Relaxed surfaces of DyNi3Al9 (R32)

Miller indices refer to the conventional cell with roughly a = 7.3 Å, c = 27.4 Å. A slab's termination, or an adsorbate's site, needn't be the most stable one. Unless it was free, the lattice is the bulk crystal's, which may come from another functional.

A (0001) slab (72 Al, 8 Dy and 24 Ni atoms), relaxed in r2SCAN:
104
Lattice="7.2382 0 0 0 12.5369 0 0 0 33.5119" pbc="T T F"
Al 4.005 0.056 7.816
Al 1.723 1.38 7.79
Al 1.71 11.252 7.777
Al 7.122 0.008 9.114
Al 3.713 10.288 9.102
Al 7.216 4.223 9.2
Al 3.612 6.265 9.199
Al 3.694 2.215 9.315
Al 7.215 8.327 9.441
Ni 1.138 2.143 9.934
Ni 1.192 10.437 9.933
Ni 4.852 4.229 10.02
Ni 1.217 6.227 9.999
Ni 4.779 8.336 10.028
Ni 4.892 12.502 9.986
Al 2.411 4.217 10.343
Al 6.013 6.261 10.31
Al 2.41 8.319 10.328
Al 2.424 12.533 10.261
Al 6.035 2.128 10.413
Al 6.027 10.416 10.404
Al 4.368 0.786 12.191
Al 2.102 2.094 12.167
Al 4.359 3.41 12.208
Al 0.747 7.033 12.199
Al 5.718 8.342 12.217
Al 0.755 9.64 12.197
Dy 3.6 10.45 12.224
Dy 0.012 12.526 12.223
Dy 7.234 4.187 12.281
Dy 3.618 6.271 12.294
Al 5.993 2.084 14.047
Al 6.043 10.415 14.043
Al 2.426 0.034 14.086
Al 2.425 4.146 14.064
Al 6.049 6.303 14.081
Al 2.369 8.359 14.067
Ni 1.159 2.083 14.433
Ni 4.768 8.361 14.449
Ni 1.227 10.494 14.429
Ni 4.838 12.495 14.432
Ni 4.844 4.215 14.451
Ni 1.228 6.227 14.451
Al 3.617 2.096 15.311
Al 7.232 8.366 15.308
Al 3.619 10.447 15.346
Al 7.226 12.533 15.347
Al 7.231 4.172 15.356
Al 3.613 6.265 15.371
Al 1.196 10.455 16.746
Al 4.818 0.015 16.756
Al 1.199 2.074 16.756
Al 4.815 4.172 16.766
Al 1.201 6.276 16.756
Al 4.82 8.35 16.756
Al 7.232 8.362 18.141
Al 3.607 2.093 18.165
Al 0 4.179 18.166
Al 3.613 6.261 18.204
Al 3.612 10.454 18.156
Al 7.236 12.531 18.201
Ni 4.778 0.006 19.078
Ni 1.219 2.132 19.08
Ni 4.846 4.132 19.083
Ni 1.149 6.265 19.063
Ni 4.847 8.399 19.061
Ni 1.225 10.411 19.06
Al 6.045 2.055 19.426
Al 5.988 6.268 19.445
Al 2.43 8.324 19.431
Al 6.044 10.48 19.448
Al 2.374 0.006 19.465
Al 2.424 4.212 19.469
Dy 7.237 8.355 21.218
Dy 3.615 10.439 21.231
Al 0.749 1.303 21.321
Dy 3.631 2.1 21.288
Dy 7.219 4.177 21.288
Al 4.374 4.986 21.315
Al 2.099 6.284 21.294
Al 4.366 7.593 21.312
Al 0.74 11.216 21.304
Al 5.721 12.532 21.345
Al 2.408 4.21 23.108
Al 2.416 12.498 23.099
Al 6.029 6.307 23.184
Al 2.394 8.365 23.202
Al 6.03 10.409 23.169
Al 6.043 2.093 23.25
Ni 1.273 2.124 23.526
Ni 1.16 6.29 23.484
Ni 4.836 8.4 23.513
Ni 1.232 10.398 23.492
Ni 4.811 4.189 23.579
Ni 4.757 12.484 23.578
Al 3.596 6.3 24.071
Al 0.075 12.411 24.197
Al 7.231 8.361 24.313
Al 3.597 10.403 24.312
Al 3.503 2.081 24.398
Al 0.094 4.339 24.41
Al 5.342 0.709 25.722
Al 0.386 2.033 25.696
Al 5.329 3.374 25.735

A (0001) slab (36 Al, 4 Dy and 12 Ni atoms), relaxed in r2SCAN with the first 23 atoms held:
52
Lattice="7.2382 0 0 -3.6191 6.2684 0 0 0 31.6737" pbc="T T F"
Ni 4.849 0.041 12.68
Ni 1.23 2.049 12.68
Ni 4.779 4.179 12.68
Al -1.193 2.114 13.068
Al 2.385 4.179 13.068
Al -1.192 6.244 13.068
Dy 0 0 14.907
Dy 3.619 2.089 14.918
Al 0.754 2.872 14.912
Al -1.509 4.179 14.912
Al 0.754 5.486 14.912
Al -1.192 2.114 16.756
Al 2.385 4.179 16.756
Al -1.193 6.244 16.756
Ni 4.849 0.04 17.145
Ni 1.23 2.049 17.145
Ni 4.779 4.179 17.145
Al 0 0 18.037
Al 3.619 2.089 18.049
Al 0 4.179 17.992
Al 4.821 0 19.455
Al 1.209 2.093 19.455
Al -2.41 4.175 19.455
Al 2.41 0.002 7.686
Al 6.032 2.087 7.686
Al 2.415 4.18 7.686
Ni 4.826 0 8.138
Ni 1.206 2.089 8.138
Ni -2.413 4.179 8.138
Al 0 0 8.806
Al 3.619 2.089 8.803
Al 0 4.179 8.808
Al 1.205 2.093 10.376
Al -2.409 4.179 10.376
Al 1.204 6.266 10.376
Al 0 0 11.801
Al 3.619 2.089 11.803
Al 0 4.179 11.871
Al 0 0 20.875
Al 3.619 2.089 20.943
Al 0 4.179 20.863
Ni 1.147 2.09 21.752
Ni -2.383 4.23 21.752
Ni 1.236 6.217 21.752
Al 2.435 0.04 22.162
Al 5.986 2.089 22.162
Al 2.436 4.139 22.162
Dy 0 0 24.019
Dy 0 4.179 24.008
Al 4.383 0.768 24.061
Al 2.093 2.089 24.061
Al 4.382 3.411 24.061

A (10-10) slab (90 Al, 10 Dy and 30 Ni atoms), relaxed in r2SCAN:
130
Lattice="7.2382 0 0 0 27.2578 0 0 0 25.2634" pbc="T T F"
Al 4.276 13.673 7.686
Al 5.269 22.667 8.202
Dy 7.219 4.538 8.305
Al 4.755 9.183 8.338
Al 7.163 1.379 8.435
Al 2.457 2.518 8.405
Al 2.445 6.558 8.384
Al 7.159 7.705 8.401
Al 7.198 10.555 8.418
Al 2.503 11.655 8.353
Dy 0.017 13.666 8.383
Al 2.5 15.675 8.389
Al 4.725 18.145 8.382
Al 2.454 24.786 8.449
Al 7.139 25.68 8.429
Al 4.748 27.181 8.375
Ni 4.865 2.233 8.516
Ni 4.854 6.858 8.49
Ni 4.896 11.513 8.548
Al 7.179 16.772 8.481
Al 7.118 19.663 8.464
Al 2.45 20.583 8.474
Ni 4.89 15.814 8.593
Ni 4.792 20.445 8.678
Ni 4.8 24.898 8.661
Al 4.277 4.545 8.862
Al 0.769 22.702 9.743
Al 2.111 4.533 10.374
Al 1.2 9.096 10.407
Al 1.169 27.201 10.443
Al 3.645 1.417 10.532
Ni 1.178 2.274 10.533
Al 6.034 2.729 10.487
Al 6.029 6.354 10.464
Ni 1.172 6.776 10.52
Al 3.646 7.659 10.491
Al 3.647 10.517 10.523
Ni 1.278 11.42 10.507
Dy 3.616 13.643 10.536
Ni 1.275 15.887 10.542
Al 1.172 18.213 10.494
Al 6.095 11.811 10.556
Al 6.09 15.48 10.598
Al 3.653 16.772 10.591
Al 6.071 20.911 10.591
Dy 3.602 22.702 10.614
Al 6.074 24.49 10.583
Al 3.643 25.828 10.639
Al 3.651 19.577 10.668
Ni 1.263 20.532 10.669
Ni 1.265 24.878 10.656
Al 0.771 13.641 11.314
Al 4.388 4.543 11.67
Al 2.453 2.75 12.526
Al 2.455 6.345 12.51
Al 4.877 0 12.632
Al 0.034 1.415 12.593
Ni 4.871 2.337 12.604
Dy 0.017 4.549 12.568
Ni 4.869 6.758 12.581
Al 0.033 7.675 12.565
Al 4.876 9.089 12.561
Al 0.05 10.523 12.599
Ni 4.811 11.41 12.605
Al 2.414 11.788 12.616
Al 5.759 13.629 12.632
Al 2.414 15.47 12.648
Ni 4.811 15.848 12.658
Al 0.05 16.735 12.664
Al 4.876 18.169 12.702
Al 0.033 19.582 12.699
Ni 4.869 20.5 12.682
Dy 0.017 22.708 12.695
Al 2.453 24.508 12.737
Ni 4.871 24.92 12.659
Al 0.034 25.843 12.67
Al 2.455 20.912 12.753
Al 4.388 22.714 13.594
Al 0.771 13.616 13.949
Al 3.643 1.43 14.624
Ni 1.265 2.379 14.607
Dy 3.602 4.555 14.649
Ni 1.263 6.726 14.594
Al 3.651 7.681 14.596
Al 6.074 2.767 14.681
Al 6.071 6.347 14.672
Al 3.653 10.486 14.673
Ni 1.275 11.371 14.721
Al 6.09 11.778 14.665
Dy 3.616 13.615 14.727
Al 6.095 15.447 14.707
Al 3.647 16.741 14.74
Ni 1.172 20.482 14.743
Ni 1.178 24.983 14.73
Al 3.645 25.841 14.732
Al 1.169 0.057 14.82
Al 1.172 9.045 14.769
Ni 1.278 15.838 14.756
Al 3.646 19.599 14.772
Al 6.029 20.903 14.8
Al 6.034 24.529 14.776
Al 1.2 18.162 14.856
Al 2.111 22.725 14.89
Al 0.769 4.555 15.52
Al 4.277 22.713 16.401
Ni 4.8 2.36 16.603
Ni 4.792 6.813 16.586
Ni 4.89 11.444 16.67
Ni 4.896 15.745 16.716
Ni 4.865 25.025 16.747
Al 7.139 1.577 16.834
Al 2.454 2.471 16.814
Al 2.45 6.675 16.789
Al 7.118 7.595 16.8
Al 7.179 10.485 16.783
Al 7.198 16.703 16.846
Ni 4.854 20.4 16.773
Al 7.163 25.878 16.828
Al 4.748 0.077 16.888
Al 4.725 9.112 16.882
Al 2.5 11.582 16.875
Dy 0.017 13.592 16.881
Al 2.503 15.602 16.91
Al 4.755 18.074 16.926
Al 7.159 19.552 16.863
Al 2.445 20.699 16.879
Al 2.457 24.74 16.859
Dy 7.219 22.72 16.958
Al 5.269 4.591 17.061
Al 4.276 13.585 17.577

A (11-20) slab (54 Al, 6 Dy and 18 Ni atoms), relaxed in r2SCAN with the first 26 atoms held:
78
Lattice="10.0009 0 0 4.7622 11.3899 0 0 0 25.0054" pbc="T T F"
Al 7.798 1.287 11.289
Al 10.406 2.486 11.289
Dy 3.249 3.794 11.289
Al 6.093 5.102 11.289
Al 8.67 6.288 11.289
Dy 11.514 7.596 11.289
Al 4.358 8.904 11.289
Al 6.965 10.103 11.289
Al 4.454 1.187 12.044
Al 10.309 10.203 12.044
Ni 10.354 4.762 12.449
Ni 4.41 6.628 12.449
Al 0 0 12.491
Ni 2.082 1.002 12.519
Ni 6.139 2.868 12.519
Al 8.256 3.793 12.498
Al 6.507 7.597 12.498
Ni 8.624 8.522 12.519
Ni 12.681 10.388 12.519
Al 2.381 5.695 13.399
Al 6.676 0.77 13.674
Al 1.569 3.048 13.716
Al 4.919 4.589 13.716
Al 9.844 6.8 13.716
Al 13.194 8.342 13.716
Al 8.087 10.62 13.674
Dy 4.122 1.851 7.743
Dy 10.641 9.539 7.743
Al 1.277 0.584 7.848
Al 6.981 3.198 7.847
Al 7.782 8.192 7.847
Al 13.486 10.806 7.848
Al 9.64 4.422 7.899
Al 5.123 6.968 7.899
Al 2.928 4.532 8.305
Al 11.835 6.858 8.305
Ni 7 0.926 8.794
Al 9.148 1.891 8.837
Al 7.382 5.695 8.79
Al 5.615 9.499 8.837
Ni 7.763 10.464 8.794
Ni 1.291 2.836 8.894
Ni 5.284 4.669 8.883
Ni 9.479 6.721 8.883
Ni 13.472 8.554 8.894
Al 5 0 9.796
Al 2.489 1.116 10.134
Al 5.784 2.635 10.13
Al 10.805 4.97 10.094
Al 3.958 6.42 10.094
Al 8.979 8.755 10.13
Al 12.274 10.274 10.134
Al 9.498 4.362 14.829
Al 5.265 7.028 14.829
Al 1.243 0.591 14.864
Dy 4.132 1.899 14.873
Al 6.997 3.23 14.86
Al 7.766 8.16 14.86
Dy 10.631 9.49 14.873
Al 13.52 10.799 14.864
Al 2.949 4.442 15.877
Al 11.814 6.948 15.877
Ni 6.994 0.909 16.084
Ni 1.185 2.806 16.094
Ni 5.338 4.706 16.093
Ni 9.425 6.684 16.093
Ni 13.578 8.584 16.094
Ni 7.769 10.48 16.084
Al 9.092 1.884 16.266
Al 7.382 5.695 16.314
Al 5.671 9.506 16.266
Al 5 0 17.016
Al 10.583 4.875 17.109
Al 4.18 6.515 17.109
Al 2.35 1.109 17.186
Al 5.888 2.724 17.187
Al 8.875 8.666 17.187
Al 12.413 10.281 17.186

A (10-11) slab (36 Al, 4 Dy and 12 Ni atoms), relaxed in r2SCAN with the first 20 atoms held:
52
Lattice="7.2382 0 0 -3.6191 9.3231 0 0 0 27.1443" pbc="T T F"
Al -1.193 6.698 11.353
Dy 3.619 4.89 11.744
Ni 1.23 2.711 12.204
Al -1.192 3.104 12.179
Al 3.619 1.839 12.446
Al 0.754 5.071 12.505
Al 1.209 0.469 12.765
Al 0 8.365 13.089
Ni -2.459 7.54 13.278
Al 2.385 7.161 13.365
Al -1.509 5.364 13.779
Al 2.385 3.567 14.193
Ni 4.779 3.188 14.28
Al 0 2.363 14.469
Al 4.828 0.936 14.793
Al 0.754 5.657 15.052
Al 3.619 8.889 15.112
Al -1.192 7.624 15.379
Ni 1.23 8.017 15.354
Dy 3.619 5.838 15.814
Al 2.185 3.634 7.591
Al 5.984 1.797 8.114
Al 3.449 0.946 8.299
Ni 1.082 1.751 8.332
Al -2.553 8.771 8.595
Al 4.366 4.29 8.809
Al -0.102 7.457 9.013
Al 2.456 6.227 9.136
Ni -2.378 6.571 9.346
Dy -0.025 4.411 9.653
Al 2.424 2.607 10.135
Ni 4.838 2.315 10.25
Al -0.022 1.365 10.465
Al 4.75 0.005 10.635
Al 3.598 7.93 11.029
Ni 1.241 7.055 11.191
Al -1.164 4.066 16.198
Ni 1.264 3.669 16.342
Al 3.628 2.798 16.509
Al 1.164 1.412 16.908
Al 3.605 0.024 17.105
Ni -2.413 8.434 17.266
Al 2.422 8.111 17.452
Dy -0.012 6.322 17.98
Ni 4.871 4.203 18.229
Al 2.484 4.384 18.385
Al -0.064 3.269 18.537
Al 4.302 6.498 18.666
Al 4.703 1.993 18.988
Al -0.159 0.538 19.166
Ni 1.101 9.028 19.178
Al -1.272 8.847 19.436

A (02-21) slab (72 Al, 8 Dy and 24 Ni atoms), relaxed in r2SCAN with the first 39 atoms held:
104
Lattice="7.2382 0 0 -3.6191 18.2916 0 0 0 27.5847" pbc="T T F"
Dy 0 13.057 11.611
Al 2.426 14.891 11.847
Ni -2.389 15.285 11.826
Al 0.754 3.887 11.872
Al 0 16.166 11.968
Al -2.417 17.576 12.13
Al 3.619 0.693 12.292
Ni 1.23 1.575 12.434
Al 6.046 1.968 12.414
Al 4.374 12.973 12.389
Dy 3.619 3.803 12.65
Al 6.046 5.632 12.836
Ni 1.23 6.011 12.945
Al 3.619 6.913 13.008
Al 1.209 8.311 13.164
Al 3.619 9.764 13.335
Ni 1.16 10.606 13.432
Al -1.235 10.992 13.477
Al 2.11 12.824 13.687
Al -1.235 14.655 13.897
Ni 1.16 15.042 13.942
Al 3.619 15.883 14.039
Al 1.209 17.336 14.21
Al 0 0.442 14.367
Ni 4.849 1.345 14.43
Al 2.427 1.724 14.539
Dy 0 3.553 14.725
Ni 4.849 5.781 14.94
Al 2.426 5.387 14.96
Al 4.374 12.674 14.985
Al 0 6.663 15.082
Al 4.821 8.072 15.244
Al 0 9.481 15.406
Al 4.374 3.469 15.503
Ni 4.849 10.362 15.548
Al 2.426 10.756 15.528
Dy 0 12.591 15.764
Al 2.427 14.419 15.95
Ni -2.39 14.798 16.058
Al 2.357 15.611 7.673
Al -0.136 16.631 7.826
Ni -2.506 15.793 7.917
Al -2.54 18.067 7.886
Al 3.53 1.171 8.184
Al 6.06 2.334 8.276
Ni 1.231 2.021 8.354
Dy 3.583 4.303 8.42
Al -1.186 6.265 8.733
Al 0.683 13.387 8.711
Ni 1.221 6.554 8.877
Al 3.52 7.407 8.895
Al 1.107 8.869 8.942
Al 0.657 4.237 9.052
Al 3.57 10.2 9.189
Al -1.123 11.304 9.22
Ni 1.259 11.157 9.398
Dy 3.611 13.288 9.417
Al -1.191 15.126 9.741
Ni 1.211 15.465 9.881
Al 3.601 16.397 9.941
Al 1.168 17.795 9.975
Al -0.005 0.966 10.24
Ni 4.781 1.802 10.357
Al 2.388 2.263 10.38
Al 5.724 4.046 10.514
Al 2.385 5.821 10.785
Ni 4.77 6.247 10.88
Al 0.003 7.118 10.946
Al 4.804 8.561 11.037
Al 0.009 9.961 11.269
Ni 4.883 10.863 11.337
Al 2.46 11.257 11.428
Al -0.015 15.687 16.137
Al -2.433 17.1 16.348
Al 3.617 0.246 16.43
Ni 1.15 1.12 16.492
Al 6.005 1.539 16.593
Al 2.102 3.322 16.865
Al 6 5.095 16.994
Ni 1.152 5.566 17.022
Al 3.606 6.398 17.131
Al 1.134 7.867 17.406
Al 3.598 9.232 17.418
Ni 1.22 10.203 17.536
Al -1.193 10.516 17.607
Dy 3.604 12.352 17.885
Ni 1.257 14.527 17.958
Al -1.154 14.203 18.193
Al 3.552 15.448 18.185
Al 4.268 3.135 18.324
Al 1.112 16.797 18.433
Ni 4.839 0.815 18.5
Al 3.529 18.261 18.495
Al 2.428 1.103 18.645
Al 0.765 12.323 18.742
Dy -0.038 3.072 18.959
Ni 4.837 5.349 19.02
Al 2.431 5.053 19.108
Al -0.117 6.198 19.2
Al 4.68 7.598 19.483
Ni 4.709 9.897 19.494
Al -0.162 9.091 19.614
Al 2.377 9.944 19.71
Al -1.433 11.856 20.011

A (10-14) slab (54 Al, 6 Dy and 18 Ni atoms), relaxed in r2SCAN:
78
Lattice="7.2382 0 0 0 12.3454 0 0 0 28.7365" pbc="T T F"
Al 7.06 11.602 8.03
Dy 3.659 8.421 8.191
Al 2.451 5.429 8.265
Ni 4.804 5.726 8.399
Al 2.404 11.255 8.466
Ni 4.716 11.613 8.461
Al 1.577 2.91 8.647
Al 0.796 9.083 8.696
Al 7.081 4.931 8.825
Al 3.597 1.259 9.154
Al 6.127 7.309 9.455
Al 4.542 3.79 9.621
Ni 1.206 0.797 9.725
Ni 1.259 6.965 9.732
Al 5.725 9.951 9.714
Al 6.02 0.524 10.015
Al 3.678 6.338 10.459
Al 7.141 2.84 10.741
Al 0.772 10.95 10.687
Al 2.395 8.69 10.985
Al 1.261 5.2 11.221
Ni 4.826 2.152 11.299
Ni 4.8 8.377 11.288
Dy 3.644 11.414 11.297
Al 2.403 1.892 11.556
Al 0.036 7.72 11.853
Al 3.628 4.183 12.302
Al 6.083 10.052 12.501
Dy 7.23 0.511 12.83
Ni 1.247 9.837 12.814
Ni 1.151 3.562 12.868
Al 4.871 6.683 12.874
Al 5.997 3.278 13.154
Al 4.357 1.056 13.39
Al 3.63 9.14 13.407
Al 0.026 5.639 13.784
Al 2.435 11.534 14.078
Ni 4.865 11.198 14.27
Al 2.103 1.929 14.368
Al 1.211 8.102 14.368
Ni 4.865 5.005 14.466
Al 2.435 4.669 14.658
Al 0.026 10.564 14.952
Al 4.357 2.802 15.347
Al 3.63 7.063 15.329
Al 5.997 0.58 15.583
Ni 1.151 0.296 15.868
Dy 7.23 3.347 15.906
Ni 1.247 6.366 15.922
Al 4.871 9.52 15.862
Al 6.083 6.152 16.235
Al 3.628 12.02 16.435
Al 0.036 8.483 16.883
Al 2.403 1.966 17.181
Ni 4.826 1.706 17.438
Dy 3.644 4.789 17.44
Ni 4.8 7.827 17.449
Al 1.261 11.004 17.516
Al 2.395 7.514 17.751
Al 7.141 1.018 17.995
Al 0.772 5.253 18.05
Al 3.678 9.865 18.277
Al 6.02 3.334 18.722
Ni 1.206 3.06 19.011
Al 5.725 6.252 19.022
Ni 1.259 9.238 19.005
Al 4.542 0.068 19.116
Al 6.127 8.894 19.281
Al 3.597 2.599 19.582
Al 7.081 11.272 19.912
Al 0.796 7.12 20.041
Al 1.577 0.948 20.089
Ni 4.716 4.59 20.275
Al 2.404 4.948 20.271
Ni 4.804 10.477 20.338
Dy 3.659 7.782 20.545
Al 2.451 10.774 20.472
Al 7.06 4.602 20.706

A (01-12) slab (72 Al, 8 Dy and 24 Ni atoms), relaxed in r2SCAN with the first 38 atoms held:
104
Lattice="10.0009 0 0 0 14.4764 0 0 0 26.7312" pbc="T T F"
Al 0 2.417 11.464
Al 5 5.128 11.464
Al 0 9.655 11.464
Al 5 12.366 11.464
Al 1.289 0 12.057
Al 1.289 7.238 12.057
Al 6.676 1.235 12.234
Al 6.676 8.473 12.234
Ni 7.029 6.078 12.397
Ni 7.029 13.317 12.397
Ni 2.082 2.389 12.466
Ni 2.082 9.627 12.466
Al 2.463 4.812 12.57
Al 2.463 12.05 12.57
Al 4.454 2.865 12.651
Al 4.454 10.103 12.651
Al 7.798 3.619 12.751
Al 7.798 10.857 12.751
Dy 4.132 0 13.365
Al 9.126 6.03 13.366
Dy 4.132 7.238 13.365
Al 9.126 13.268 13.366
Al 0.405 3.619 13.95
Al 0.405 10.857 13.95
Al 5.813 4.811 14.111
Al 5.813 12.049 14.111
Ni 6.139 2.39 14.332
Ni 1.243 6.009 14.291
Ni 6.139 9.628 14.332
Ni 1.243 13.247 14.291
Al 1.569 1.192 14.512
Al 1.569 8.43 14.512
Al 6.977 0 14.673
Al 6.977 7.238 14.673
Al 8.256 2.41 15.257
Dy 3.249 3.619 15.259
Al 8.256 9.649 15.257
Dy 3.249 10.857 15.259
Dy 6.906 10.926 7.781
Al 1.418 2.014 8.192
Al 3.157 7.354 8.343
Al 3.208 0.052 8.352
Al 8.814 8.434 8.504
Al 8.893 1.109 8.555
Ni 3.679 2.382 8.726
Ni 3.947 9.605 8.704
Al 4.141 4.781 8.783
Ni 8.712 6.092 8.819
Al 4.208 12.023 8.816
Ni 8.622 13.197 8.752
Al 9.643 11.009 9.047
Al 9.518 3.734 9.061
Dy 6.046 0 9.414
Al 0.898 6.175 9.438
Dy 5.981 7.281 9.403
Al 0.866 13.49 9.421
Al 5.567 2.865 10.12
Al 2.184 10.858 10.116
Al 2.18 3.674 10.199
Al 7.438 4.78 10.298
Al 5.578 10.095 10.293
Al 7.528 12.041 10.428
Ni 7.911 2.364 10.486
Ni 7.923 9.646 10.486
Ni 2.961 13.308 10.538
Ni 2.952 6.085 10.56
Al 3.364 1.223 10.736
Al 3.324 8.481 10.706
Al 8.707 7.229 10.929
Al 8.726 14.459 10.952
Al 9.586 7.199 15.839
Al 9.571 14.441 15.803
Al 4.945 1.215 15.992
Al 2.913 6.464 15.991
Al 2.898 13.803 15.999
Al 4.983 8.453 16.055
Ni 0.344 2.424 16.21
Ni 5.264 6.024 16.169
Ni 0.345 9.706 16.206
Ni 5.254 13.273 16.175
Al 0.723 12.091 16.356
Al 0.811 4.776 16.504
Al 6.101 3.714 16.573
Al 6.084 10.9 16.639
Al 2.254 8.726 17.203
Al 7.293 6.176 17.268
Al 7.317 13.462 17.285
Al 2.306 1.769 17.424
Al 8.688 3.727 17.682
Al 8.599 10.941 17.715
Ni 4.537 2.483 17.936
Ni 4.229 9.767 17.908
Al 3.918 12.12 17.946
Al 3.869 4.737 17.975
Ni 9.448 6.043 17.97
Ni 9.504 13.175 18.039
Al 9.436 1.128 18.141
Al 9.613 8.394 18.238
Al 4.446 0.175 18.345
Al 4.268 7.348 18.287
Al 1.725 13.823 18.449
Al 6.75 1.923 18.485
Al 1.708 6.433 18.486
Dy 1.333 10.859 18.991

A (01-15) slab (54 Al, 6 Dy and 18 Ni atoms), relaxed in r2SCAN with the first 28 atoms held:
78
Lattice="7.2382 0 0 3.6191 13.8457 0 0 0 27.5752" pbc="T T F"
Ni 4.779 10.409 11.678
Al 3.619 2.193 11.784
Al 8.44 13.502 12.05
Al 7.238 10.965 12.317
Ni 1.16 2.749 12.423
Al 6.004 3.003 12.716
Dy 7.238 5.787 12.732
Al 6.046 8.595 12.74
Al 7.238 0.587 13.121
Ni 8.468 8.802 13.076
Al 4.374 5.2 13.25
Al 4.828 11.922 13.424
Al 3.619 9.425 13.732
Ni 4.849 1.142 13.82
Al 2.426 1.446 14.071
Al 2.11 4.214 14.107
Al 2.426 6.982 14.143
Ni 4.849 7.286 14.394
Al 7.238 12.848 14.483
Al 8.447 10.351 14.79
Al 4.374 3.228 14.965
Al 7.238 7.841 15.094
Ni 4.849 13.472 15.138
Dy 7.238 2.641 15.483
Al 6.004 5.424 15.498
Al 9.665 13.678 15.474
Ni 8.398 5.679 15.792
Al 3.619 11.309 15.897
Al 1.509 4.08 8.141
Al 7.073 7.561 8.144
Al 7.593 1.798 8.253
Ni 4.722 7.464 8.551
Al 2.41 7.817 8.595
Dy 3.659 10.673 8.598
Al 9.621 13.676 8.916
Al 3.661 5.312 8.957
Al 8.029 10.006 9.051
Ni 4.732 13.49 9.086
Al 4.904 2.606 9.313
Al 3.462 0.297 9.607
Ni 8.451 5.865 9.677
Al 6.034 6.056 9.942
Al 5.725 9.038 9.95
Al 6.071 11.723 9.95
Ni 8.481 12.044 10.251
Al 7.236 3.7 10.386
Al 1.196 1.222 10.736
Al 7.998 7.944 10.835
Ni 4.847 4.282 11.018
Al 3.643 12.539 11.046
Al 2.433 4.557 11.323
Dy 3.639 7.378 11.347
Al 9.625 10.149 11.358
Al 4.83 8.739 16.19
Al 3.563 6.262 16.394
Ni 8.376 11.873 16.522
Al 2.45 3.897 16.805
Al 5.966 12.133 16.841
Dy 3.629 1.032 16.906
Al 7.262 9.754 17.137
Ni 4.872 4.146 17.25
Al 0.697 0.458 17.372
Al 8.217 7.135 17.641
Al 7.307 4.593 17.851
Ni 4.843 10.268 17.906
Al 9.688 10.636 18.259
Al 9.319 13.289 18.307
Ni 1.291 2.563 18.369
Al 6.145 2.287 18.544
Al 3.444 8.183 18.529
Al 5.115 6.055 18.593
Al 3.536 3.155 19.071
Ni 8.383 8.907 19.098
Al 6.037 8.562 19.188
Al 4.33 12.269 19.179
Ni 4.39 0.979 19.538
Al 2.073 0.64 19.622
Dy 7.166 11.638 19.579

A (11-26) slab (72 Al, 8 Dy and 24 Ni atoms), relaxed in r2SCAN with the first 42 atoms held:
104
Lattice="12.3454 0 0 -4.2438 11.7968 0 0 0 25.9576" pbc="T T F"
Al 1.408 0.507 10.805
Al -0.048 4.424 10.769
Al -1.43 8.368 10.797
Ni -3.473 9.853 11.148
Ni -0.672 1.936 11.203
Ni 5.586 2.01 11.197
Ni -2.114 5.944 11.203
Ni 4.144 5.889 11.251
Ni 2.702 9.897 11.252
Dy 8.612 0.877 11.677
Dy 7.205 4.813 11.684
Al 9.99 3.593 11.864
Al 8.542 7.54 11.897
Al 7.143 11.426 11.897
Al 5.787 7.355 12.271
Al 4.902 9.814 12.271
Al 4.43 3.788 12.43
Al 3.032 7.753 12.397
Al 1.584 11.698 12.43
Al 3.52 1.266 12.593
Al 1.031 2.592 12.621
Al 2.064 5.184 12.557
Al -0.386 6.519 12.626
Al 0.658 9.119 12.565
Al -1.803 10.458 12.626
Al 6.671 2.4 13.331
Al 10.916 1.706 13.628
Al 9.51 5.642 13.635
Al 8.053 9.559 13.6
Ni 8.872 3.191 13.979
Ni 1.342 7.145 14.027
Ni 7.43 7.071 14.034
Ni 5.988 11.079 14.034
Ni 2.702 3.235 14.082
Ni -0.1 11.024 14.082
Dy 4.368 6.013 14.508
Dy 2.962 9.948 14.515
Al 8.542 0.878 14.728
Al 7.143 4.765 14.728
Al 5.746 8.728 14.695
Al 5.787 0.693 15.102
Al 4.902 3.152 15.102
Al -1.273 3.977 7.717
Al 2.689 3.158 8.191
Al 1.248 7.124 8.232
Al -0.155 11.065 8.203
Ni 2.137 0.763 8.511
Ni 0.787 4.723 8.463
Ni -0.704 8.636 8.512
Ni 5.596 8.675 8.56
Ni 8.44 0.691 8.784
Ni 6.939 4.842 8.767
Dy 8.517 7.534 8.786
Dy 7.133 11.422 8.784
Al 0.383 2.342 8.99
Al -1.06 6.297 8.983
Al -2.429 10.229 9.022
Al 10.062 2.225 9.398
Al 7.222 2.599 9.44
Al 9.168 4.691 9.394
Al 5.705 6.589 9.568
Al 4.363 10.355 9.574
Al 6.285 0.051 9.687
Al 4.882 3.955 9.691
Al 3.442 7.912 9.703
Al 3.891 1.394 9.805
Al 2.511 5.327 9.78
Al 1.061 9.287 9.783
Al 6.704 9.075 10.537
Al 3.049 1.097 15.282
Al 0.692 2.47 15.336
Al 1.605 5.067 15.316
Al 0.224 8.914 15.314
Al -2.137 10.331 15.323
Al 10.552 3.789 15.448
Al -0.73 6.4 15.39
Al 9.139 7.728 15.434
Al 7.722 11.664 15.439
Al 2.459 7.545 16.217
Al 8.036 2.907 16.382
Al 6.661 6.827 16.429
Al 5.234 10.756 16.443
Ni 4.68 8.34 16.784
Ni 7.453 0.41 16.864
Ni 1.309 0.47 16.924
Ni 5.953 4.429 16.854
Ni -0.102 4.374 16.963
Ni -1.535 8.363 16.951
Dy 2.946 3.247 17.396
Dy 0.094 11.176 17.394
Al 5.804 2.089 17.543
Al 4.292 6.05 17.633
Al 2.921 9.879 17.635
Al -0.129 2.173 17.846
Al -2.94 10.046 17.838
Al 9.35 1.19 18.031
Al -1.127 6.26 18.047
Al 10.111 3.754 18.108
Al 7.799 5.014 18.119
Al 1.591 5.815 18.068
Al 8.782 7.486 18.112
Al 0.687 8.333 18.062
Al 6.527 8.969 18.091
Al 7.295 11.498 18.124
